Relaxed structures: P-3m1 BaMg2P2(10-11) on Pm-3m SrZrO3(110)

2 cells of BaMg2P2(10-11) on 3 of SrZrO3(110), with [1-210] along [001]; the film is strained by +3.8% and −4.8% in the plane and +0.4% along its normal. The learned potential PET-MAD placed the film on the substrate, for up to three pairs of terminations. DFT then relaxed up to 6 Å on each side of the interface, with the rest of the substrate held and the rest of the film rigid, and the same atoms of each slab alone.

The interface (14 Ba, 28 Mg, 63 O, 28 P, 21 Sr and 21 Zr atoms), relaxed in r2SCAN+rVV10:
175
Lattice="4.1398 0 0 0 17.5638 0 0 0 56" pbc="T T F"
O 2.075 4.827 6.678
O 2.075 10.681 6.678
O 2.075 16.536 6.678
O 0.002 2.68 7.387
O 0.002 8.534 7.387
O 0.002 14.389 7.387
Sr 0.002 0.119 7.535
Sr 0.002 5.974 7.535
Sr 0.002 11.829 7.535
Zr 2.072 3.133 7.59
Zr 2.072 8.988 7.59
Zr 2.072 14.842 7.59
O 2.071 1.164 8.749
O 2.071 7.019 8.749
O 2.071 12.873 8.749
O 2.069 4.005 9.35
O 2.069 9.86 9.35
O 2.069 15.714 9.35
Zr 2.07 0.033 10.427
Zr 2.07 5.888 10.427
Zr 2.07 11.742 10.427
O 0.001 5.761 10.468
O 0.001 11.615 10.468
O 0.001 17.47 10.468
Sr 0 3.079 10.633
Sr 0 8.934 10.633
Sr 0 14.788 10.633
O 2.07 1.464 11.944
O 2.07 4.391 11.944
O 2.07 7.318 11.944
O 2.07 10.245 11.944
O 2.07 13.173 11.944
O 2.07 16.1 11.944
Sr 0 0 13.407
O 0 2.927 13.407
Zr 2.07 2.927 13.407
Sr 0 5.855 13.407
O 0 8.782 13.407
Zr 2.07 8.782 13.407
Sr 0 11.709 13.407
O 0 14.636 13.407
Zr 2.07 14.636 13.407
O 2.07 1.464 14.871
O 2.07 4.391 14.871
O 2.07 7.318 14.871
O 2.07 10.245 14.871
O 2.07 13.173 14.871
O 2.07 16.1 14.871
O 0 0 16.334
Zr 2.07 0 16.334
Sr 0 2.927 16.334
O 0 5.855 16.334
Zr 2.07 5.855 16.334
Sr 0 8.782 16.334
O 0 11.709 16.334
Zr 2.07 11.709 16.334
Sr 0 14.636 16.334
O 2.07 1.464 17.798
O 2.07 4.391 17.798
O 2.07 7.318 17.798
O 2.07 10.245 17.798
O 2.07 13.173 17.798
O 2.07 16.1 17.798
Sr 0 0 19.262
O 0 2.927 19.262
Zr 2.07 2.927 19.262
Sr 0 5.855 19.262
O 0 8.782 19.262
Zr 2.07 8.782 19.262
Sr 0 11.709 19.262
O 0 14.636 19.262
Zr 2.07 14.636 19.262
O 2.07 1.464 20.725
O 2.07 4.391 20.725
O 2.07 7.318 20.725
O 2.07 10.245 20.725
O 2.07 13.173 20.725
O 2.07 16.1 20.725
Sr 0 3.015 21.984
Sr 0 14.77 22.007
O 0 17.506 22.146
O 0 5.808 22.232
Zr 2.07 5.889 22.226
Sr 0 8.872 22.223
O 0 11.696 22.25
Zr 2.07 11.714 22.223
Zr 2.07 17.558 22.253
O 2.07 3.947 23.195
O 2.07 15.687 23.309
O 2.07 9.965 23.432
O 2.07 1.124 23.948
O 2.07 7.102 23.876
O 2.07 12.907 23.921
Zr 2.07 3.08 24.907
Sr 0 11.883 24.989
O 0 2.671 25.102
O 0 8.704 25.123
Zr 2.07 14.788 25.111
Sr 0 0.079 25.24
Sr 0 6.119 25.191
Zr 2.07 8.949 25.203
O 0 14.475 25.404
O 2.07 4.855 25.789
O 2.07 16.508 25.948
O 2.07 10.623 26.196
Mg 0 14.615 27.514
Mg 2.07 5.178 27.697
P 2.07 13.28 28.01
P 2.07 7.75 28.137
Ba 0 10.441 28.112
P 0.001 4.083 28.421
Ba 2.07 1.647 28.598
P 0.001 16.876 28.722
Mg 0.001 6.595 29.291
Mg 2.07 15.558 29.441
Mg 2.071 12.638 30.621
Mg 0.001 3.772 30.885
P 0.001 11.278 31.435
P 2.071 2.476 31.653
Ba 2.07 8.754 31.673
Ba 0.001 17.474 31.843
P 0.001 6.228 31.926
P 2.071 14.935 31.975
Mg 2.071 4.869 32.763
Mg 0.001 13.651 32.763
Mg 2.07 2.028 34.143
Mg 0 10.81 34.143
P 0.001 0.736 34.96
P 2.071 9.518 34.96
Ba 0 6.973 35.143
Ba 2.07 15.755 35.143
P 2.07 4.423 35.333
P 0 13.204 35.333
Mg 0.001 3.129 36.152
Mg 2.071 11.911 36.152
Mg 0 0.288 37.532
Mg 2.07 9.07 37.532
P 0.001 7.777 38.349
P 2.071 16.559 38.349
Ba 2.07 5.233 38.532
Ba 0 14.015 38.532
P 0 2.682 38.721
P 2.07 11.464 38.721
Mg 2.071 1.389 39.54
Mg 0.001 10.171 39.54
Mg 0 7.33 40.92
Mg 2.07 16.112 40.92
P 2.071 6.037 41.737
P 0.001 14.819 41.737
Ba 0 3.493 41.92
Ba 2.07 12.274 41.92
P 2.07 0.942 42.11
P 0 9.724 42.11
Mg 2.071 8.431 42.929
Mg 0.001 17.213 42.929
Mg 2.07 5.59 44.309
Mg 0 14.372 44.309
P 0.001 4.279 45.078
P 2.071 13.061 45.078
Ba 2.07 1.726 45.294
Ba 0 10.508 45.294
P 2.07 7.961 45.537
P 0 16.743 45.537
Mg 0.001 6.638 46.33
Mg 2.071 15.42 46.33
Mg 0.001 3.718 47.594
Mg 2.071 12.5 47.594
P 2.071 2.49 48.475
P 0.001 11.272 48.475
Ba 2.073 8.775 48.763
Ba 0.003 17.557 48.763
P 0.002 6.189 48.892
P 2.072 14.971 48.892
Mg 2.071 4.891 49.359
Mg 0.001 13.673 49.359

The strained slab of P-3m1 BaMg2P2(10-11) alone (14 Ba, 28 Mg and 28 P atoms), relaxed in r2SCAN+rVV10:
70
Lattice="4.1398 0 0 0 17.5638 0 0 0 35.84" pbc="T T F"
Mg 2.072 5.6 7.099
Mg 0.002 14.382 7.099
P 0.002 4.3 7.554
P 2.072 13.082 7.554
Ba 2.072 1.73 7.682
Ba 0.003 10.511 7.681
P 2.072 8.002 7.972
P 0.002 16.783 7.972
Mg 0.002 6.764 8.848
Mg 2.072 15.545 8.848
Mg 0.002 3.839 10.121
Mg 2.072 12.621 10.121
P 2.072 2.516 10.911
P 0.002 11.298 10.911
Ba 2.071 8.765 11.153
Ba 0.002 17.546 11.153
P 0.002 6.2 11.371
P 2.072 14.982 11.371
Mg 2.072 4.889 12.148
Mg 0.002 13.671 12.148
Mg 2.071 2.049 13.528
Mg 0.002 10.831 13.528
P 0.003 0.756 14.345
P 2.072 9.538 14.345
Ba 0.001 6.993 14.527
Ba 2.071 15.775 14.527
P 2.072 4.443 14.717
P 0.002 13.225 14.717
Mg 0.002 3.149 15.536
Mg 2.072 11.931 15.536
Mg 0.002 0.308 16.916
Mg 2.071 9.09 16.916
P 0.003 7.798 17.733
P 2.072 16.58 17.733
Ba 2.071 5.253 17.916
Ba 0.001 14.035 17.916
P 0.002 2.703 18.106
P 2.072 11.485 18.106
Mg 2.072 1.409 18.925
Mg 0.002 10.191 18.925
Mg 0.002 7.35 20.305
Mg 2.071 16.132 20.305
P 2.072 6.058 21.121
P 0.003 14.84 21.121
Ba 0.001 3.513 21.304
Ba 2.071 12.295 21.304
P 2.072 0.963 21.494
P 0.002 9.745 21.494
Mg 2.072 8.451 22.313
Mg 0.002 17.233 22.313
Mg 2.071 5.61 23.693
Mg 0.002 14.392 23.693
P 0.002 4.299 24.462
P 2.072 13.081 24.462
Ba 2.071 1.747 24.678
Ba 0.001 10.529 24.678
P 2.071 7.981 24.921
P 0.001 16.763 24.921
Mg 0.002 6.659 25.714
Mg 2.072 15.44 25.714
Mg 0.003 3.739 26.978
Mg 2.072 12.521 26.978
P 2.072 2.511 27.859
P 0.003 11.293 27.859
Ba 0.004 0.013 28.148
Ba 2.074 8.795 28.148
P 0.003 6.209 28.276
P 2.073 14.991 28.276
Mg 2.073 4.911 28.744
Mg 0.003 13.693 28.744
